Relaxed structures: Ge/In0.375Al0.25Ga0.375As0.5625P0.4375 on Ge(110)

Each layer is strained to the substrate's lattice, and an alloy is one quasirandom cell.

Bulk In0.375Al0.25Ga0.375As0.5625P0.4375, strained in its (110) plane (4 Al, 9 As, 6 Ga, 6 In and 7 P atoms), relaxed in r2SCAN+rVV10:
32
Lattice="7.9903 0 0 0 11.3 0 0 0 8.1709" pbc="T T T"
As 1.986 4.05 1.034
As 1.974 9.649 1.03
In 0.026 0.049 1.111
P 6.016 4.165 1.137
In 0 5.717 1.057
In 4.007 5.666 1.118
As 6.006 9.756 1.138
In 3.96 11.298 1.058
Ga 1.945 2.804 3.135
Al 6.047 2.899 3.128
Ga 1.997 8.398 3.13
As 4.009 1.508 3.176
P 7.973 1.502 3.19
P 4.005 7.127 3.194
P 7.985 7.124 3.187
Ga 5.996 8.45 3.179
Al 7.961 0.013 5.023
P 6.016 4.38 4.993
Al 4.021 5.656 5.03
P 6 9.984 4.986
As 1.991 4.279 5.079
Ga 7.985 5.702 5.071
As 1.978 9.886 5.073
Ga 4.01 11.266 5.057
As 0.065 1.374 7.038
As 3.927 1.382 7.031
P 0.068 7.016 7.031
As 3.924 7.006 7.047
In 6.033 8.507 7.043
Al 1.991 2.83 7.072
In 5.995 2.935 7.092
Ga 1.949 8.421 7.067

A superlattice of the two layers (8 Al, 18 As, 12 Ga, 64 Ge, 12 In and 14 P atoms), relaxed in r2SCAN:
128
Lattice="7.9903 0 0 0 11.3 0 0 0 32.3224" pbc="T T T"
Ge 1.997 4.248 0.909
Ge 1.986 9.881 0.924
Ge 0.029 0.049 1.019
Ge 3.96 0.034 1.01
Ge 6 4.372 0.996
Ge 0.04 5.728 0.958
Ge 3.961 5.702 1.014
Ge 5.996 9.999 1.017
Ge 0.012 7.186 2.942
Ge 0.016 1.541 2.963
Ge 3.98 1.539 2.95
Ge 5.996 2.942 2.974
Ge 1.995 2.962 2.982
Ge 3.983 7.185 2.964
Ge 1.996 8.599 2.995
Ge 5.993 8.586 2.995
Ge 7.986 5.756 4.94
Ge 4.001 0.118 4.952
Ge 7.986 0.114 4.959
Ge 5.992 4.336 4.985
Ge 1.999 4.356 4.983
Ge 4 5.759 4.958
Ge 1.999 10.011 4.985
Ge 5.993 9.993 4.991
Ge 7.989 7.172 6.944
Ge 0 1.525 6.961
Ge 3.998 1.526 6.955
Ge 1.998 2.938 6.979
Ge 5.994 2.939 6.994
Ge 3.998 7.172 6.958
Ge 1.998 8.586 6.977
Ge 5.994 8.586 6.988
Ge 3.996 0.109 8.948
Ge 0.002 5.766 8.949
Ge 0.002 0.111 8.956
Ge 1.998 4.349 8.982
Ge 5.995 4.351 8.997
Ge 3.995 5.763 8.958
Ge 1.998 9.996 8.983
Ge 5.995 9.998 8.986
Ge 3.995 1.523 10.94
Ge 0.002 7.177 10.946
Ge 0.002 1.521 10.952
Ge 1.999 2.934 10.985
Ge 5.994 2.932 11.002
Ge 3.995 7.178 10.951
Ge 1.999 8.592 10.995
Ge 5.994 8.588 10.989
Ge 3.999 0.128 12.937
Ge 7.989 0.121 12.95
Ge 0.001 5.761 12.932
Ge 3.995 5.766 12.938
Ge 2 4.362 12.983
Ge 5.992 4.363 13.005
Ge 2.001 10.017 13.003
Ge 5.991 10.018 12.986
Ge 3.999 1.499 14.941
Ge 1.997 2.882 14.942
Ge 7.985 7.122 14.94
Ge 1.996 8.508 14.947
Ge 5.994 8.514 14.922
Ge 7.988 1.497 14.954
Ge 5.995 2.902 14.989
Ge 4 7.12 14.951
In 3.996 11.27 17.027
In 7.987 0.008 17.073
As 1.99 4.033 17.105
P 6.002 4.011 17.084
In 4.046 5.619 17.074
In 7.941 5.639 17.072
As 1.986 9.646 17.111
As 6.003 9.643 17.086
Ga 1.945 2.671 19.147
Al 6.043 2.771 19.114
Ga 1.998 8.268 19.146
As 4.015 1.387 19.208
P 7.965 1.381 19.211
P 4.011 7.004 19.209
P 7.976 7.005 19.223
Ga 5.993 8.329 19.159
P 6.017 4.27 20.968
Al 4.022 5.54 21.041
P 5.998 9.872 20.964
Al 7.959 11.196 21.036
As 1.99 4.165 21.08
Ga 7.983 5.59 21.1
As 1.975 9.768 21.079
Ga 4.008 11.147 21.078
As 0.064 1.258 23.047
As 3.926 1.265 23.049
In 6.03 8.396 23.026
Al 1.99 2.713 23.068
In 5.993 2.819 23.066
P 0.065 6.903 23.056
As 3.924 6.891 23.057
Ga 1.948 8.305 23.071
As 1.987 3.938 25.194
In 7.988 5.6 25.247
As 1.974 9.542 25.195
P 6.014 4.048 25.28
In 4.008 5.552 25.299
As 6.005 9.645 25.293
In 0.025 11.238 25.294
In 3.96 11.191 25.253
Ga 1.944 2.696 27.291
Al 6.047 2.791 27.27
Ga 1.995 8.286 27.285
Ga 5.996 8.337 27.332
As 4.01 1.401 27.379
P 7.972 1.396 27.375
P 4.003 7.017 27.376
P 7.986 7.014 27.375
P 6.017 4.278 29.112
P 6.003 9.86 29.134
As 1.991 4.172 29.225
Al 4.022 5.549 29.215
As 1.973 9.767 29.216
Ga 4.01 11.136 29.249
Al 7.96 11.192 29.197
Ga 7.984 5.601 29.27
As 0.063 1.279 31.221
As 3.932 1.279 31.23
Al 1.995 2.765 31.239
In 5.993 2.869 31.225
P 0.07 6.943 31.244
As 3.923 6.949 31.231
Ga 1.945 8.398 31.276
In 6.037 8.476 31.261
